Relaxed point defects in Ba3Lu2O6 (Cmce)

Each is one defect in a periodic cell, named by the atoms that it adds and removes. Nearby atoms may have rearranged, and its site needn't be the most stable one. Unless it was free, the lattice is the bulk crystal's, which may come from another functional.

One Lu vacancy (Ba24Lu15O48, net moment 1 μB), relaxed in r2SCAN:
87
Lattice="0 0 -12.1595 -3.0376 10.7165 6.0797 15.188 -10.7165 -24.3189" pbc="T T T"
O 13.695 -9.121 -31.974
Ba 12.145 -6.764 -30.356
Lu 12.184 -2.174 -30.338
O 12.317 -4.226 -30.23
O 13.646 -8.74 -28.972
O 11.98 -6.49 -27.275
Ba 12.245 -3.969 -27.333
Ba 12.126 -0.243 -27.217
O 13.511 -9.003 -25.968
O 10.643 -1.941 -25.781
Ba 12.555 -6.852 -24.354
Ba 9.152 -3.936 -24.292
Ba 9.123 -0.026 -24.275
Lu 12.167 -2.211 -24.232
O 12.221 -4.259 -24.116
O 9.132 -6.439 -24.019
O 7.6 -1.917 -22.783
O 7.498 1.605 -22.818
O 13.895 -8.835 -22.746
O 10.644 -1.758 -22.746
Ba 6.1 -3.934 -21.258
Ba 6.087 -0.055 -21.299
Lu 9.038 2.156 -21.324
Ba 12.194 -3.901 -21.234
Lu 9.14 -2.177 -21.239
Lu 12.122 -8.518 -21.135
O 12.254 -6.477 -21.095
O 9.122 -4.227 -21.112
O 7.617 -1.684 -19.757
O 7.517 1.74 -19.798
O 10.663 -1.863 -19.7
O 6.108 -4.236 -18.44
Lu 6.094 -2.178 -18.266
Ba 9.195 0.003 -18.308
Ba 9.073 -3.93 -18.235
Lu 6.191 2.242 -18.187
O 9.296 -6.47 -18.005
O 4.67 1.6 -16.792
O 4.589 -1.851 -16.728
O 7.604 -1.905 -16.724
O 10.637 -1.862 -16.657
O 7.822 1.786 -16.739
O 3.216 4.242 -15.377
Lu 3.152 2.173 -15.283
Ba 6.049 -3.954 -15.216
Lu 9.088 -2.223 -15.161
Lu 3.046 -2.129 -15.197
Ba 6.12 -0.016 -15.217
Ba 6.1 3.973 -15.191
O 8.939 -4.268 -15.037
O 1.712 1.8 -13.804
O 4.666 1.832 -13.756
O 4.567 -1.685 -13.695
O 7.621 -1.642 -13.667
O 7.606 1.932 -13.624
O 6.088 -4.223 -12.371
Ba 3.018 -0.025 -12.281
Lu 6.092 -2.173 -12.192
Ba 2.598 3.884 -12.207
Lu 6.011 2.211 -12.125
O 0.021 1.756 -10.843
O 4.582 -1.861 -10.668
O 4.316 1.728 -10.694
O 2.696 4.202 -9.421
Ba -0.03 4.027 -9.17
Ba 6.186 3.969 -9.122
O -0.034 6.544 -9.117
Lu 3.139 2.25 -9.002
O 1.523 1.605 -7.79
O 4.559 -1.714 -7.624
O 4.588 2.243 -7.575
O -1.518 8.897 -7.58
O 0.114 4.211 -6.423
Ba 3.047 -0.024 -6.07
Lu 0.032 2.183 -6.148
Ba 0.014 6.73 -6.072
Ba 3.062 3.982 -5.976
O 1.589 1.854 -4.679
O -1.483 9.088 -4.534
O -0.041 6.458 -3.139
Lu 0.026 8.52 -3.073
Ba 0.025 0.094 -2.907
Ba 0.001 3.699 -2.674
O -1.519 8.804 -1.501
O -0.009 4.465 -0.132
Ba 0 6.895 0.003
O -1.493 9.055 1.538
